Relaxed point defects in CuAgP2S2 (P21/m)

Each is one defect in a periodic cell, named by the atoms that it adds and removes. Nearby atoms may have rearranged, and its site needn't be the most stable one. Unless it was free, the lattice is the bulk crystal's, which may come from another functional.

One interstitial S atom (Ag12Cu12P24S25, charge -1, atomic moments summing to 0.4 μB), loosely relaxed in r2SCAN:
73
Lattice="-0.0944 0 -11.1119 -11.527 0 -0.1559 -0.0472 10.6695 -5.5559" pbc="T T T"
S -7.966 8.053 -15.262
P -11.539 7.974 -14.814
Ag -4.14 7.97 -14.48
Ag -7.639 6.279 -13.406
Ag -7.696 9.818 -13.408
P -0.261 6.239 -13.171
P -0.277 9.766 -13.157
S -3.932 9.768 -12.664
S -3.897 6.216 -12.583
S -10.015 2.596 -12.296
S -9.953 6.241 -12.32
S -9.974 9.769 -12.284
P -5.94 2.338 -12.028
P -5.865 9.843 -11.895
P -5.849 6.288 -11.836
Cu -1.928 2.606 -11.61
Cu -1.836 6.232 -11.62
Cu -1.892 9.769 -11.63
Cu -9.904 4.417 -10.954
Cu -9.896 0.803 -10.78
P -6.096 4.243 -10.807
Cu -9.877 7.983 -10.786
P -5.922 0.685 -10.506
P -5.859 8.081 -10.494
S -1.618 4.421 -10.173
S -1.816 0.869 -10.073
S -1.785 7.986 -10.098
S -7.948 4.386 -9.92
S -7.856 0.891 -9.762
S -7.813 7.911 -9.762
S -4.88 3.818 -9.325
P -11.353 4.393 -9.27
P -11.488 0.849 -9.236
P -11.466 7.972 -9.236
Ag -4.094 0.984 -8.94
Ag -4.05 8.188 -8.929
Ag -3.152 5.393 -8.542
Ag -7.549 6.013 -7.977
Ag -7.557 2.691 -7.909
Ag -7.649 9.644 -7.889
P -0.165 2.666 -7.593
P -0.132 6.178 -7.603
P -0.225 9.762 -7.587
S -3.884 9.854 -7.004
S -3.819 2.602 -6.845
S -9.849 2.662 -6.736
S -9.817 6.202 -6.742
S -3.9 6.596 -6.659
S -9.909 9.743 -6.737
P -5.79 2.653 -6.276
P -5.882 6.11 -6.267
P -5.845 9.588 -6.332
Cu -1.701 2.669 -5.994
Cu -1.688 6.125 -6.029
Cu -1.797 9.766 -6.009
Cu -9.879 0.878 -5.26
Cu -9.852 7.956 -5.251
Cu -9.837 4.425 -5.21
P -5.868 0.902 -4.899
P -5.889 4.388 -4.825
P -5.93 7.86 -4.847
S -1.756 0.842 -4.557
S -1.774 4.408 -4.495
S -1.757 7.957 -4.547
S -7.837 0.752 -4.236
S -7.84 4.433 -4.093
P -11.455 0.843 -3.692
P -11.446 4.415 -3.677
Ag -4.018 0.861 -3.409
Ag -4.057 4.479 -3.319
Ag -7.708 2.478 -2.39
P -0.221 2.641 -2.05
S -3.868 2.618 -1.552

Ag in place of one P atom (Ag13Cu12P23S24, charge +2), loosely relaxed in r2SCAN:
72
Lattice="-0.0944 0 -11.1119 -11.527 0 -0.1559 -0.0472 10.6695 -5.5559" pbc="T T T"
S -7.837 7.992 -15.37
P -11.502 7.993 -14.807
Ag -4.036 7.884 -14.531
Ag -7.636 6.321 -13.444
Ag -7.703 9.645 -13.399
P -0.198 6.221 -13.16
P -0.258 9.762 -13.164
S -3.925 9.712 -12.661
S -3.838 6.223 -12.619
S -9.894 2.633 -12.264
S -9.895 6.207 -12.282
S -9.993 9.765 -12.236
P -5.688 2.856 -11.973
P -5.801 6.314 -11.928
P -5.865 9.77 -11.901
Cu -1.823 2.718 -11.658
Cu -1.793 6.227 -11.599
Cu -1.873 9.798 -11.606
Cu -9.905 0.869 -10.754
Cu -9.816 4.426 -10.817
Cu -9.836 7.963 -10.807
Ag -6.182 0.95 -10.573
P -5.791 4.535 -10.529
P -5.869 8.037 -10.449
S -1.847 0.9 -10.248
S -1.732 4.44 -10.14
S -1.736 8.012 -10.147
S -7.752 4.44 -9.81
S -7.822 8.003 -9.716
S -8.205 0.812 -9.383
P -11.594 0.889 -9.281
P -11.433 4.445 -9.26
P -11.448 7.998 -9.254
Ag -3.983 4.537 -8.983
Ag -3.977 7.914 -8.981
Ag -3.839 0.875 -8.81
Ag -7.635 2.723 -7.916
Ag -7.596 6.159 -7.898
Ag -7.537 9.729 -7.846
P -0.201 2.684 -7.605
P -0.154 6.219 -7.61
P -0.138 9.784 -7.616
S -3.761 9.729 -7.163
S -3.885 2.719 -7.112
S -3.811 6.227 -7.073
S -9.918 2.658 -6.703
S -9.856 6.23 -6.73
S -9.858 9.798 -6.715
P -5.767 6.184 -6.365
P -5.669 9.646 -6.355
P -5.826 2.671 -6.347
Cu -1.829 2.704 -6.052
Cu -1.763 6.23 -6.054
Cu -1.783 9.767 -6.096
Cu -9.802 0.878 -5.259
Cu -9.789 4.447 -5.26
Cu -9.813 7.997 -5.267
P -5.845 0.894 -4.901
P -5.83 4.425 -4.888
P -5.77 7.932 -4.937
S -1.717 0.902 -4.605
S -1.689 4.459 -4.578
S -1.698 8.013 -4.592
S -7.773 4.466 -4.16
S -7.783 0.893 -4.144
P -11.422 0.888 -3.714
P -11.389 4.449 -3.698
Ag -3.98 0.868 -3.408
Ag -3.94 4.543 -3.434
Ag -7.497 2.714 -2.31
P -0.082 2.67 -2.056
S -3.683 2.716 -1.662

Ag in place of one P atom (Ag13Cu12P23S24, charge -2), loosely relaxed in r2SCAN:
72
Lattice="-0.0944 0 -11.1119 -11.527 0 -0.1559 -0.0472 10.6695 -5.5559" pbc="T T T"
S -7.878 8.033 -15.281
P -11.506 7.936 -14.679
Ag -4.074 8.076 -14.522
Ag -7.66 6.255 -13.421
Ag -7.678 9.787 -13.383
P -0.252 6.161 -13.129
P -0.134 9.637 -13.118
S -3.876 6.266 -12.602
S -3.824 9.79 -12.614
S -10.025 2.816 -12.255
S -9.916 6.264 -12.29
S -9.847 9.703 -12.161
P -5.883 2.655 -11.905
P -5.831 6.221 -11.906
P -5.783 9.779 -11.923
Cu -1.92 2.764 -11.713
Cu -1.822 6.127 -11.572
Cu -1.755 9.693 -11.595
Cu -9.426 0.896 -11.383
Cu -9.889 4.596 -10.705
Cu -9.845 7.949 -10.693
S -2.035 0.893 -10.523
P -5.891 4.446 -10.459
P -5.872 7.997 -10.454
P -5.911 0.899 -10.412
S -1.772 7.93 -10.087
S -1.759 4.395 -10.027
S -7.894 0.895 -9.773
S -7.835 4.437 -9.721
S -7.796 8.015 -9.682
P -11.467 7.987 -9.21
P -11.451 4.516 -9.135
Ag -3.976 0.903 -9.003
Ag -0.188 0.888 -8.985
Ag -4.02 7.856 -8.974
Ag -4.041 4.418 -8.95
Ag -7.63 6.19 -7.854
Ag -7.635 2.61 -7.833
Ag -7.726 9.868 -7.819
P -0.266 9.767 -7.655
P -0.077 2.816 -7.571
P -0.198 6.297 -7.578
S -3.949 9.7 -7.195
S -3.777 2.632 -7.064
S -3.826 6.166 -7.034
S -9.88 6.186 -6.701
S -9.987 9.654 -6.699
S -9.801 2.735 -6.602
P -5.738 2.647 -6.375
P -5.832 9.78 -6.358
P -5.788 6.214 -6.347
Cu -1.889 9.73 -6.193
Cu -1.714 2.796 -6.054
Cu -1.762 6.301 -6.005
Cu -9.851 0.873 -5.25
Cu -9.795 4.456 -5.115
Cu -9.849 7.877 -5.14
P -5.809 0.897 -4.903
P -5.828 4.461 -4.906
P -5.841 8.019 -4.908
S -1.696 0.893 -4.622
S -1.737 4.501 -4.512
S -1.702 8.057 -4.496
S -7.773 0.9 -4.21
S -7.748 4.449 -4.123
P -11.43 0.871 -3.671
P -11.424 4.427 -3.643
Ag -3.923 0.91 -3.428
Ag -3.998 4.581 -3.407
Ag -7.674 2.561 -2.259
P -0.219 2.715 -2.082
S -3.898 2.733 -1.613

Ag in place of one P atom (Ag13Cu12P23S24, charge +1, atomic moments summing to 0.7 μB), loosely relaxed in r2SCAN:
72
Lattice="-0.0944 0 -11.1119 -11.527 0 -0.1559 -0.0472 10.6695 -5.5559" pbc="T T T"
S -7.809 8.028 -15.37
P -11.489 7.993 -14.81
Ag -4.02 7.874 -14.525
Ag -7.64 6.337 -13.457
Ag -7.691 9.727 -13.428
P -0.203 6.227 -13.167
P -0.258 9.766 -13.17
S -3.922 9.703 -12.657
S -3.845 6.204 -12.617
S -9.898 2.638 -12.272
S -9.895 6.209 -12.293
S -9.982 9.764 -12.25
P -5.722 2.854 -11.946
P -5.81 6.306 -11.935
P -5.864 9.77 -11.905
Cu -1.83 2.709 -11.662
Cu -1.791 6.221 -11.609
Cu -1.862 9.793 -11.606
Cu -9.915 0.881 -10.76
Cu -9.829 4.431 -10.818
Cu -9.834 7.962 -10.808
Ag -6.183 0.909 -10.584
P -5.809 4.542 -10.529
P -5.871 8.037 -10.467
S -1.866 0.889 -10.241
S -1.738 4.435 -10.136
S -1.73 7.998 -10.143
S -7.769 4.458 -9.808
S -7.817 8.005 -9.724
S -8.216 0.925 -9.375
P -11.601 0.881 -9.292
P -11.437 4.437 -9.256
P -11.44 7.994 -9.252
Ag -3.996 4.537 -8.99
Ag -3.989 7.904 -9.007
Ag -3.871 0.861 -8.822
Ag -7.642 2.796 -7.86
Ag -7.585 6.169 -7.894
Ag -7.497 9.726 -7.838
P -0.219 2.684 -7.609
P -0.148 6.226 -7.608
P -0.126 9.786 -7.608
S -3.731 9.694 -7.197
S -3.894 2.707 -7.117
S -3.809 6.215 -7.074
S -9.945 2.67 -6.693
S -9.849 6.239 -6.729
S -9.83 9.806 -6.731
P -5.763 6.155 -6.354
P -5.825 2.665 -6.332
P -5.629 9.623 -6.339
Cu -1.84 2.689 -6.055
Cu -1.757 6.222 -6.058
Cu -1.772 9.753 -6.102
Cu -9.801 0.873 -5.259
Cu -9.794 4.454 -5.25
Cu -9.794 8.017 -5.26
P -5.85 0.889 -4.904
P -5.826 4.41 -4.883
P -5.745 7.907 -4.941
S -1.717 0.892 -4.591
S -1.694 4.449 -4.578
S -1.69 8.004 -4.591
S -7.775 4.48 -4.164
S -7.782 0.892 -4.136
P -11.412 0.881 -3.711
P -11.391 4.443 -3.698
Ag -3.991 0.871 -3.402
Ag -3.939 4.507 -3.423
Ag -7.508 2.728 -2.309
P -0.09 2.671 -2.056
S -3.712 2.698 -1.629

Ag in place of one P atom (Ag13Cu12P23S24, charge -1, atomic moments summing to 0.7 μB), loosely relaxed in r2SCAN:
72
Lattice="-0.0944 0 -11.1119 -11.527 0 -0.1559 -0.0472 10.6695 -5.5559" pbc="T T T"
S -7.882 8.029 -15.286
P -11.517 7.96 -14.692
Ag -4.089 8.048 -14.517
Ag -7.657 6.257 -13.423
Ag -7.678 9.784 -13.4
P -0.246 6.184 -13.116
P -0.18 9.638 -13.068
S -3.875 6.251 -12.612
S -3.849 9.783 -12.626
S -9.997 2.801 -12.261
S -9.912 6.261 -12.28
S -9.877 9.724 -12.177
P -5.867 2.653 -11.899
P -5.827 6.219 -11.909
P -5.799 9.782 -11.92
Cu -1.913 2.756 -11.691
Cu -1.828 6.127 -11.567
Cu -1.811 9.708 -11.547
Cu -9.394 0.884 -11.389
Cu -9.879 4.567 -10.717
Cu -9.821 7.959 -10.717
S -2.025 0.871 -10.515
P -5.892 4.449 -10.463
P -5.872 7.998 -10.463
P -5.91 0.896 -10.417
S -1.774 7.932 -10.099
S -1.759 4.394 -10.035
S -7.887 0.899 -9.764
S -7.832 4.445 -9.722
S -7.792 8.022 -9.683
P -11.442 4.496 -9.151
P -11.465 7.999 -9.236
Ag -3.979 0.887 -8.999
Ag -4.046 4.426 -8.951
Ag -4.028 7.868 -8.977
Ag -0.255 0.894 -8.942
Ag -7.63 6.196 -7.854
Ag -7.627 2.637 -7.845
Ag -7.707 9.863 -7.826
P -0.251 9.756 -7.654
P -0.19 6.268 -7.582
P -0.074 2.817 -7.53
S -3.936 9.7 -7.191
S -3.783 2.635 -7.077
S -3.826 6.173 -7.047
S -9.881 6.187 -6.703
S -9.972 9.651 -6.709
S -9.792 2.739 -6.593
P -5.739 2.65 -6.378
P -5.784 6.214 -6.351
P -5.824 9.777 -6.36
Cu -1.878 9.697 -6.172
Cu -1.733 2.802 -6.044
Cu -1.766 6.297 -6.017
Cu -9.84 0.876 -5.253
Cu -9.851 7.892 -5.151
Cu -9.784 4.47 -5.114
P -5.811 0.9 -4.909
P -5.825 4.457 -4.91
P -5.843 8.016 -4.912
S -1.708 0.919 -4.614
S -1.741 4.513 -4.513
S -1.718 8.048 -4.5
S -7.77 0.897 -4.209
S -7.74 4.447 -4.119
P -11.437 0.89 -3.679
P -11.428 4.455 -3.651
Ag -3.938 0.905 -3.424
Ag -4.001 4.548 -3.402
Ag -7.641 2.567 -2.271
P -0.195 2.718 -2.071
S -3.876 2.712 -1.602

Ag in place of one S atom (Ag13Cu12P24S23, charge +1), relaxed in r2SCAN:
72
Lattice="-0.0944 0 -11.1119 -11.527 0 -0.1559 -0.0472 10.6695 -5.5559" pbc="T T T"
S -7.903 8.127 -15.323
P -11.519 7.977 -14.794
Ag -4.098 8.015 -14.509
Ag -7.651 6.274 -13.46
Ag -7.672 9.569 -13.321
P -0.233 6.236 -13.151
P -0.206 9.766 -13.113
S -3.879 6.219 -12.638
S -3.847 9.777 -12.649
S -9.938 2.695 -12.316
S -9.913 6.233 -12.298
S -9.898 9.799 -12.242
P -5.794 2.61 -11.886
P -5.825 6.213 -11.916
P -5.776 9.782 -11.904
Cu -1.829 2.699 -11.6
Cu -1.83 6.214 -11.61
Cu -1.817 9.781 -11.585
Cu -10.404 0.876 -11.068
Cu -9.899 4.461 -10.802
Cu -9.85 7.974 -10.78
P -5.874 4.421 -10.48
P -5.865 7.989 -10.452
P -5.864 0.902 -10.427
S -1.668 0.879 -10.137
S -1.783 4.442 -10.092
S -1.789 7.986 -10.121
S -7.849 4.327 -9.773
Ag -8.21 0.898 -9.718
S -7.813 7.98 -9.719
P -11.478 7.976 -9.266
P -11.468 4.445 -9.236
P -11.431 0.878 -9.132
Ag -3.959 0.911 -8.983
Ag -4.048 4.456 -8.951
Ag -4.032 8.018 -8.937
Ag -7.609 6.146 -7.903
Ag -7.57 9.787 -7.877
Ag -7.635 2.897 -7.757
P -0.163 2.706 -7.555
P -0.184 6.236 -7.597
P -0.206 9.767 -7.632
S -3.806 2.656 -7.084
S -3.839 6.207 -7.08
S -3.812 9.763 -7.076
S -9.888 9.743 -6.76
S -9.861 2.656 -6.676
S -9.866 6.208 -6.739
P -5.784 6.236 -6.357
P -5.735 2.664 -6.339
P -5.753 9.841 -6.323
Cu -1.782 6.239 -6.061
Cu -1.772 2.7 -6.029
Cu -1.779 9.757 -6.047
Cu -9.829 0.876 -5.188
Cu -9.809 4.457 -5.201
Cu -9.853 7.96 -5.248
P -5.806 0.896 -4.896
P -5.823 4.479 -4.888
P -5.836 8.053 -4.917
S -1.742 0.891 -4.568
S -1.749 4.46 -4.558
S -1.737 7.992 -4.54
S -7.762 0.89 -4.197
S -7.773 4.47 -4.159
P -11.448 0.877 -3.687
P -11.441 4.449 -3.7
Ag -3.974 0.885 -3.379
Ag -3.989 4.453 -3.377
Ag -7.521 2.619 -2.32
P -0.162 2.699 -2.072
S -3.758 2.655 -1.532

Cu in place of one Ag atom (Ag11Cu13P24S24, charge -1, atomic moments summing to 0.4 μB), relaxed in r2SCAN:
72
Lattice="-0.0944 0 -11.1119 -11.527 0 -0.1559 -0.0472 10.6695 -5.5559" pbc="T T T"
S -7.851 7.969 -15.331
P -11.512 7.995 -14.799
Ag -4.072 7.969 -14.542
Ag -7.656 6.182 -13.462
Ag -7.681 9.734 -13.473
P -0.235 6.239 -13.147
P -0.259 9.788 -13.144
S -3.913 9.845 -12.771
S -3.881 6.233 -12.637
S -9.911 2.662 -12.277
S -9.923 6.234 -12.277
S -9.939 9.789 -12.293
P -5.844 9.76 -11.959
P -5.839 6.248 -11.918
P -5.799 2.689 -11.81
Cu -1.841 2.627 -11.59
Cu -1.832 6.235 -11.604
Cu -1.9 9.791 -11.642
Cu -9.875 4.438 -10.781
Cu -9.876 8.014 -10.77
Cu -9.898 0.878 -10.733
P -5.861 4.522 -10.467
P -5.859 8.027 -10.489
P -5.736 0.939 -10.368
S -1.774 4.434 -10.122
S -1.8 8.007 -10.104
S -1.937 0.887 -10.005
S -7.821 4.478 -9.751
S -7.753 0.893 -9.729
S -7.805 8.057 -9.737
P -11.549 0.877 -9.227
P -11.474 4.433 -9.237
P -11.486 8.008 -9.232
Ag -4.032 4.509 -8.95
Cu -4.037 0.884 -8.882
Ag -4.066 8.016 -8.914
Ag -7.649 2.668 -7.893
Ag -7.613 6.234 -7.879
Ag -7.542 9.834 -7.832
P -0.217 2.687 -7.584
P -0.196 6.239 -7.59
P -0.189 9.817 -7.573
S -3.87 2.575 -7.215
S -3.845 6.204 -7.058
S -3.839 9.782 -7.059
S -9.905 2.683 -6.721
S -9.885 6.239 -6.72
S -9.864 9.804 -6.729
P -5.802 2.593 -6.397
P -5.805 6.167 -6.324
P -5.761 9.83 -6.233
Cu -1.864 2.662 -6.082
Cu -1.789 6.218 -6.044
Cu -1.797 9.854 -6.032
Cu -9.835 0.88 -5.243
Cu -9.819 4.45 -5.205
Cu -9.819 8.015 -5.231
P -5.822 0.854 -4.955
P -5.803 4.374 -4.965
P -5.801 7.969 -4.964
S -1.756 0.879 -4.553
S -1.74 4.426 -4.551
S -1.715 8.007 -4.575
S -7.768 0.894 -4.211
S -7.747 4.386 -4.194
P -11.433 0.876 -3.692
P -11.429 4.422 -3.675
Ag -4.028 0.9 -3.375
Ag -4.012 4.445 -3.392
Ag -7.501 2.604 -2.277
P -0.137 2.661 -2.017
S -3.785 2.682 -1.512

Cu in place of one P atom (Ag12Cu13P23S24, charge +2), loosely relaxed in r2SCAN:
72
Lattice="-0.0944 0 -11.1119 -11.527 0 -0.1559 -0.0472 10.6695 -5.5559" pbc="T T T"
S -7.855 8.002 -15.316
P -11.509 7.992 -14.79
Ag -4.035 7.908 -14.499
Ag -7.655 6.276 -13.427
Ag -7.709 9.727 -13.407
P -0.221 6.216 -13.143
P -0.275 9.759 -13.141
S -3.934 9.763 -12.685
S -3.859 6.216 -12.606
S -9.915 6.196 -12.269
S -9.906 2.631 -12.247
S -9.994 9.761 -12.237
P -5.711 2.752 -11.875
P -5.821 6.275 -11.91
P -5.864 9.777 -11.906
Cu -1.832 2.706 -11.614
Cu -1.821 6.233 -11.575
Cu -1.903 9.796 -11.587
Cu -9.823 4.422 -10.794
Cu -9.843 7.96 -10.806
Cu -9.898 0.865 -10.731
Cu -6.301 0.939 -10.718
P -5.813 4.497 -10.484
P -5.871 8.028 -10.449
S -1.863 0.889 -10.205
S -1.745 4.446 -10.121
S -1.75 8.015 -10.125
S -7.774 4.453 -9.759
S -7.825 8.032 -9.716
S -8.052 0.836 -9.521
P -11.602 0.883 -9.257
P -11.448 4.442 -9.241
P -11.455 8 -9.242
Ag -4.088 0.865 -8.987
Ag -4.002 7.952 -8.954
Ag -3.992 4.517 -8.945
Ag -7.65 2.692 -7.912
Ag -7.615 6.224 -7.882
Ag -7.514 9.753 -7.815
P -0.221 2.674 -7.587
P -0.17 6.216 -7.594
P -0.143 9.78 -7.594
S -3.899 2.658 -7.14
S -3.833 6.234 -7.054
S -3.78 9.743 -7.117
S -9.928 2.647 -6.699
S -9.875 6.218 -6.708
S -9.863 9.793 -6.694
P -5.827 2.67 -6.345
P -5.788 6.223 -6.339
P -5.682 9.747 -6.262
Cu -1.786 9.763 -6.069
Cu -1.867 2.695 -6.044
Cu -1.784 6.225 -6.039
Cu -9.812 7.988 -5.251
Cu -9.811 0.87 -5.25
Cu -9.804 4.428 -5.247
P -5.857 0.892 -4.892
P -5.836 4.436 -4.883
P -5.786 7.974 -4.887
S -1.729 0.9 -4.583
S -1.711 4.451 -4.565
S -1.703 8.003 -4.575
S -7.796 0.895 -4.134
S -7.781 4.452 -4.149
P -11.434 0.888 -3.698
P -11.411 4.441 -3.683
Ag -3.999 0.864 -3.385
Ag -3.965 4.502 -3.403
Ag -7.478 2.687 -2.282
P -0.096 2.664 -2.031
S -3.709 2.7 -1.607

Cu in place of one P atom (Ag12Cu13P23S24, charge -2), relaxed in r2SCAN:
72
Lattice="-0.0944 0 -11.1119 -11.527 0 -0.1559 -0.0472 10.6695 -5.5559" pbc="T T T"
S -7.875 8.032 -15.287
P -11.518 7.985 -14.683
Ag -4.073 8.078 -14.517
Ag -7.677 6.247 -13.421
Ag -7.695 9.794 -13.393
P -0.248 6.193 -13.132
P -0.188 9.729 -13.137
S -3.88 6.248 -12.613
S -3.833 9.791 -12.617
S -9.986 2.819 -12.286
S -9.924 6.25 -12.27
S -9.881 9.727 -12.195
P -5.834 2.649 -11.909
P -5.835 6.223 -11.91
P -5.796 9.783 -11.934
Cu -1.843 2.723 -11.66
Cu -1.825 6.141 -11.581
Cu -1.776 9.706 -11.576
Cu -9.3 0.896 -11.502
Cu -9.893 4.546 -10.698
Cu -9.871 7.969 -10.718
P -5.883 4.451 -10.46
P -5.886 8.009 -10.462
P -5.882 0.901 -10.422
S -1.861 0.892 -10.385
S -1.786 7.928 -10.085
S -1.771 4.396 -10.046
S -7.865 0.895 -9.802
S -7.829 4.436 -9.725
S -7.816 8.016 -9.698
P -11.478 7.977 -9.212
P -11.47 4.459 -9.142
Ag -3.93 0.899 -9.03
Ag -4.04 7.913 -8.968
Ag -4.04 4.424 -8.946
Cu -0.453 0.889 -8.744
Ag -7.643 6.196 -7.854
Ag -7.66 2.602 -7.844
Ag -7.677 9.857 -7.835
P -0.144 2.725 -7.591
P -0.198 6.266 -7.582
P -0.257 9.768 -7.641
S -3.888 9.725 -7.162
S -3.798 2.633 -7.072
S -3.834 6.184 -7.045
S -9.888 6.194 -6.695
S -9.957 9.649 -6.723
S -9.844 2.706 -6.639
P -5.76 2.647 -6.385
P -5.79 9.788 -6.362
P -5.792 6.218 -6.35
Cu -1.839 9.759 -6.121
Cu -1.751 2.797 -6.046
Cu -1.77 6.292 -6.017
Cu -9.855 0.873 -5.25
Cu -9.821 4.435 -5.152
Cu -9.853 7.903 -5.14
P -5.815 0.899 -4.915
P -5.841 4.455 -4.91
P -5.834 8.02 -4.907
S -1.701 0.899 -4.601
S -1.753 4.505 -4.512
S -1.71 8.047 -4.504
S -7.775 0.9 -4.215
S -7.77 4.449 -4.143
P -11.425 0.87 -3.671
P -11.434 4.441 -3.656
Ag -3.938 0.912 -3.43
Ag -4.015 4.522 -3.395
Ag -7.617 2.575 -2.28
P -0.191 2.718 -2.085
S -3.826 2.703 -1.575

Cu in place of one P atom (Ag12Cu13P23S24, charge +1, atomic moments summing to 0.8 μB), loosely relaxed in r2SCAN:
72
Lattice="-0.0944 0 -11.1119 -11.527 0 -0.1559 -0.0472 10.6695 -5.5559" pbc="T T T"
S -7.834 8.024 -15.322
P -11.503 7.995 -14.789
Ag -4.027 7.899 -14.497
Ag -7.657 6.291 -13.438
Ag -7.706 9.773 -13.434
P -0.222 6.225 -13.145
P -0.281 9.768 -13.146
S -3.94 9.757 -12.678
S -3.865 6.206 -12.599
S -9.903 2.636 -12.253
S -9.912 6.202 -12.274
S -9.986 9.77 -12.256
P -5.738 2.736 -11.86
P -5.83 6.266 -11.913
P -5.874 9.774 -11.91
Cu -1.835 2.693 -11.628
Cu -1.814 6.223 -11.583
Cu -1.898 9.794 -11.59
Cu -9.836 4.426 -10.792
Cu -9.847 7.97 -10.807
Cu -9.908 0.879 -10.731
Cu -6.296 0.9 -10.717
P -5.826 4.491 -10.489
P -5.874 8.026 -10.459
S -1.88 0.886 -10.191
S -1.753 4.435 -10.118
S -1.75 8.004 -10.121
S -7.785 4.459 -9.763
S -7.824 8.031 -9.723
S -8.056 0.915 -9.519
P -11.601 0.881 -9.264
P -11.454 4.434 -9.238
P -11.45 7.996 -9.24
Ag -4.104 0.858 -8.986
Ag -4.005 4.507 -8.954
Ag -4.01 7.937 -8.973
Ag -7.654 2.732 -7.871
Ag -7.606 6.222 -7.881
Ag -7.487 9.754 -7.811
P -0.233 2.68 -7.587
P -0.164 6.225 -7.593
P -0.14 9.785 -7.586
S -3.907 2.648 -7.133
S -3.832 6.215 -7.056
S -3.759 9.712 -7.149
S -9.942 2.665 -6.692
S -9.866 6.233 -6.706
S -9.843 9.805 -6.709
P -5.831 2.664 -6.336
P -5.784 6.203 -6.333
P -5.65 9.738 -6.256
Cu -1.783 9.765 -6.072
Cu -1.87 2.683 -6.047
Cu -1.778 6.22 -6.042
Cu -9.815 0.871 -5.249
Cu -9.806 4.444 -5.231
Cu -9.803 8.014 -5.241
P -5.852 0.889 -4.89
P -5.827 4.427 -4.878
P -5.769 7.961 -4.899
S -1.73 0.893 -4.569
S -1.713 4.444 -4.562
S -1.7 8.001 -4.574
S -7.776 4.457 -4.153
S -7.792 0.89 -4.14
P -11.424 0.881 -3.693
P -11.409 4.438 -3.679
Ag -4 0.868 -3.379
Ag -3.959 4.481 -3.392
Ag -7.487 2.689 -2.284
P -0.099 2.665 -2.031
S -3.731 2.686 -1.583

Cu in place of one P atom (Ag12Cu13P23S24, charge -1, atomic moments summing to 0.7 μB), loosely relaxed in r2SCAN:
72
Lattice="-0.0944 0 -11.1119 -11.527 0 -0.1559 -0.0472 10.6695 -5.5559" pbc="T T T"
S -7.876 8.031 -15.288
P -11.524 8.006 -14.699
Ag -4.088 8.054 -14.511
Ag -7.67 6.247 -13.423
Ag -7.691 9.795 -13.409
P -0.244 6.212 -13.122
P -0.208 9.734 -13.101
S -3.878 6.239 -12.621
S -3.856 9.783 -12.625
S -9.968 2.815 -12.282
S -9.92 6.256 -12.268
S -9.898 9.737 -12.198
P -5.831 2.652 -11.903
P -5.83 6.222 -11.912
P -5.811 9.786 -11.929
Cu -1.855 2.709 -11.647
Cu -1.829 6.141 -11.576
Cu -1.816 9.718 -11.552
Cu -9.282 0.891 -11.502
Cu -9.883 4.543 -10.707
Cu -9.854 7.97 -10.725
P -5.886 4.455 -10.462
P -5.884 8.008 -10.466
P -5.876 0.9 -10.427
S -1.858 0.861 -10.378
S -1.769 4.392 -10.058
S -1.789 7.935 -10.101
S -7.855 0.9 -9.8
S -7.827 4.444 -9.721
S -7.81 8.02 -9.698
P -11.462 4.444 -9.156
P -11.484 7.985 -9.232
Ag -3.939 0.89 -9.014
Ag -4.043 7.925 -8.968
Ag -4.045 4.429 -8.947
Cu -0.482 0.89 -8.744
Ag -7.648 2.618 -7.853
Ag -7.642 6.201 -7.851
Ag -7.662 9.852 -7.842
P -0.135 2.717 -7.56
P -0.196 6.239 -7.579
P -0.233 9.76 -7.647
S -3.887 9.732 -7.159
S -3.799 2.638 -7.079
S -3.832 6.191 -7.059
S -9.892 6.194 -6.692
S -9.94 9.648 -6.732
S -9.834 2.714 -6.632
P -5.758 2.65 -6.384
P -5.787 6.216 -6.353
P -5.792 9.784 -6.359
Cu -1.837 9.719 -6.125
Cu -1.759 2.796 -6.037
Cu -1.777 6.285 -6.019
Cu -9.84 0.876 -5.255
Cu -9.816 4.446 -5.141
Cu -9.85 7.921 -5.149
P -5.818 0.902 -4.918
P -5.841 4.452 -4.913
P -5.836 8.014 -4.911
S -1.712 0.914 -4.598
S -1.758 4.51 -4.51
S -1.724 8.044 -4.509
S -7.773 0.9 -4.212
S -7.765 4.448 -4.137
P -11.43 0.887 -3.685
P -11.443 4.46 -3.656
Ag -3.952 0.909 -3.427
Ag -4.018 4.507 -3.392
Ag -7.599 2.58 -2.284
P -0.172 2.71 -2.07
S -3.82 2.689 -1.57
